Relaxed point defects in Ba2SrUO6 (Fm-3m)

Each is one defect in a periodic cell, named by the atoms that it adds and removes. Nearby atoms may have rearranged, and its site needn't be the most stable one. Unless it was free, the lattice is the bulk crystal's, which may come from another functional.

K in place of one Ba atom (Ba11KO36Sr6U6, charge +1), loosely relaxed in r2SCAN:
60
Lattice="8.9128 -4.4564 4.4564 8.9128 4.4564 -4.4564 4.4564 8.9128 4.4564" pbc="T T T"
Ba 11.042 2.049 -2.03
O 8.451 4.708 -2.018
K 11.078 6.773 -1.867
O 6.46 0.444 -0.356
O 8.927 2.368 -0.427
O 10.943 4.374 -0.335
O 13.49 6.873 -0.268
Sr 13.362 4.416 -0.059
Sr 0.079 0.066 0.024
U 8.887 4.392 -0.006
U 13.455 8.941 0.01
O 11.323 0.105 0.276
O 2.501 0.892 0.307
O 3.555 1.928 0.314
O 6.816 4.247 0.417
O 15.746 4.406 0.367
O 8.863 6.46 0.391
O 11.382 8.962 0.407
O 13.617 11.007 0.417
O 13.516 1.992 0.494
O 4.777 -0.444 1.836
O 13.598 -0.582 2.027
O 9.243 4.028 2.022
O 18.132 4.157 1.992
Ba 11.147 6.624 2.012
O 13.833 8.637 2.038
Ba 6.648 6.46 2.1
Ba 11.343 11.216 2.114
Ba 11.042 -2.154 2.218
Ba 11.24 2.205 2.197
Ba 15.618 2.33 2.232
Ba 15.623 6.587 2.158
O 8.53 0.376 2.412
Ba 6.797 2.322 2.364
O 12.895 4.687 2.443
O 4.219 4.877 2.447
O 8.594 9.199 2.476
O 17.642 9.401 2.457
O 8.826 -2.036 3.938
O 9.104 6.837 3.905
O 17.743 6.86 3.943
O 10.926 0.162 3.979
O 6.588 4.495 4.046
O 15.416 4.543 3.955
O 13.536 2.343 4.137
O 19.942 8.76 4.146
U 8.892 0.002 4.429
Sr 17.832 4.452 4.429
U 8.977 8.826 4.361
Sr 13.284 -0.074 4.464
Sr 9.001 4.448 4.476
U 13.404 4.409 4.479
Sr 13.317 8.878 4.473
U 17.857 8.872 4.469
O 8.801 2.062 4.825
O 13.265 6.464 4.84
O 11.396 4.258 5.023
O 13.973 4.174 6.489
Ba 11.028 2.148 6.687
Ba 11.199 6.483 6.751

K in place of one Ba atom (Ba11KO36Sr6U6, charge -1), relaxed in r2SCAN:
60
Lattice="8.9128 -4.4564 4.4564 8.9128 4.4564 -4.4564 4.4564 8.9128 4.4564" pbc="T T T"
K 11.229 6.656 -2.157
O 8.948 3.967 -2.036
O 4.052 1.974 -0.464
O 13.03 2.004 -0.454
O 8.462 6.447 -0.356
O 12.996 10.955 -0.418
O 6.503 0.482 -0.172
O 6.836 3.997 -0.058
Sr 0.049 0.045 0.02
O 15.424 0.426 0.048
U 8.883 4.444 0.005
Sr 13.366 4.509 -0.019
Sr 8.927 8.883 -0.029
U 13.385 8.934 0.011
O 15.776 3.946 0.109
O 10.932 4.794 0.13
O 11.345 8.561 0.154
O 9.221 2.428 0.444
O 13.774 6.922 0.434
O 4.631 0.349 2.007
O 13.308 0.495 2.035
O 17.846 4.96 2.035
O 13.406 9.441 2.043
Ba 6.641 2.227 2.097
O 8.786 4.885 2.055
Ba 15.5 2.2 2.208
Ba 11.206 2.271 2.234
Ba 11.031 6.676 2.164
Ba 11.224 11.14 2.223
Ba 15.525 11.156 2.181
Ba 6.704 6.653 2.302
Ba 15.685 6.684 2.265
Ba 6.692 -2.211 2.35
O 8.827 -0.43 2.391
O 13.406 3.963 2.406
O 4.588 4.082 2.425
O 8.864 8.405 2.388
O 17.909 8.421 2.421
O 12.979 6.451 3.979
O 8.402 1.998 4.086
O 10.932 0.562 4.347
O 11.328 3.98 4.429
U 13.368 4.462 4.438
O 15.409 4.935 4.424
O 15.777 8.484 4.444
U 8.929 8.889 4.419
Sr 13.347 8.894 4.428
U 8.904 0.006 4.452
Sr 13.314 -0.049 4.459
Sr 8.908 4.446 4.462
O 6.516 4.948 4.508
O 6.896 8.369 4.498
U 17.83 8.907 4.458
O 9.373 -1.966 4.751
O 9.432 6.884 4.768
O 13.754 2.454 4.859
O 18.159 6.906 4.899
O 13.332 4.946 6.483
Ba 11.123 2.217 6.593
Ba 15.517 6.704 6.615
